Relaxed crystal structures

Y2MnS4 (Cmc21), relaxed in PBE:
{"group": "Cmc2_1", "cell": {"a": 3.793, "b": 12.354, "c": 12.832}, "sites": [["Y", "4a", 0, 0.3813, 0.235], ["Y", "4a", 0, 0.1384, 0.4392], ["Mn", "4a", 0, 0.1266, 0.0752], ["S", "4a", 0, 0.0386, 0.2515], ["S", "4a", 0, 0.4875, 0.0273], ["S", "4a", 0, 0.2418, 0.6256], ["S", "4a", 0, 0.2081, 0.8864]]}

Li2MnS3 (C2/m), relaxed in PBE:
{"group": "C2/m", "cell": {"a": 6.096, "b": 10.548, "c": 6.28, "beta": 109.11}, "sites": [["Mn", "4g", 0, 0.1673, 0], ["Li", "2b", 0, 0.5, 0], ["Li", "2c", 0, 0, 0.5], ["Li", "4h", 0, 0.6614, 0.5], ["S", "4i", 0.211, 0, 0.2262], ["S", "8j", 0.2574, 0.3171, 0.2221]]}

SrMnCr2S6 (C2/m), relaxed in PBE:
{"group": "C2/m", "cell": {"a": 5.951, "b": 10.317, "c": 7.283, "beta": 105.74}, "sites": [["Cr", "4g", 0, 0.162, 0], ["Mn", "2b", 0, 0.5, 0], ["Sr", "2c", 0, 0, 0.5], ["S", "4i", 0.2399, 0, 0.1913], ["S", "8j", 0.223, 0.3345, 0.1865]]}

KMnCrS4 (P21/m), relaxed in PBE:
{"group": "P2_1/m", "cell": {"a": 5.942, "b": 6.857, "c": 7.928, "beta": 104.72}, "sites": [["K", "2e", 0.19, 0.25, 0.5005], ["Cr", "2e", 0.0032, 0.25, 0.0001], ["Mn", "2b", 0.5, 0, 0], ["S", "2e", 0.3979, 0.25, 0.1695], ["S", "2e", 0.3893, 0.75, 0.1678], ["S", "4f", 0.8866, -0.0003, 0.1737]]}

Na3MnCrS5 (C2/m), relaxed in PBE:
{"group": "C2/m", "cell": {"a": 6.29, "b": 18.152, "c": 6.854, "beta": 107.87}, "sites": [["Na", "2a", 0, 0, 0], ["Cr", "4g", 0, 0.2012, 0], ["Mn", "4g", 0, 0.3993, 0], ["Na", "4h", 0, 0.097, 0.5], ["Na", "4h", 0, 0.2933, 0.5], ["Na", "2d", 0, 0.5, 0.5], ["S", "4i", 0.1936, 0.5, 0.2023], ["S", "8j", 0.2551, 0.1132, 0.206], ["S", "8j", 0.2329, 0.3033, 0.1914]]}

Na3MnCrS5 (C2/m), relaxed in PBE:
{"group": "C2/m", "cell": {"a": 6.203, "b": 18.32, "c": 6.903, "beta": 108.21}, "sites": [["Na", "2a", 0, 0, 0], ["Mn", "4g", 0, 0.2, 0], ["Cr", "4g", 0, 0.4003, 0], ["Na", "4h", 0, 0.0944, 0.5], ["Na", "4h", 0, 0.293, 0.5], ["Na", "2d", 0, 0.5, 0.5], ["S", "4i", 0.2001, 0.5, 0.2116], ["S", "8j", 0.2455, 0.1152, 0.2062], ["S", "8j", 0.2364, 0.3006, 0.1878]]}

NaMnCrS4 (Imma), relaxed in PBE:
{"group": "Imma", "cell": {"a": 7.294, "b": 7.393, "c": 10.298}, "sites": [["Na", "4e", 0, 0.25, 0.1253], ["Cr", "4b", 0, 0, 0.5], ["Mn", "4d", 0.25, 0.25, 0.75], ["S", "8h", 0, 0.9588, 0.2658], ["S", "8i", 0.286, 0.25, 0.9796]]}
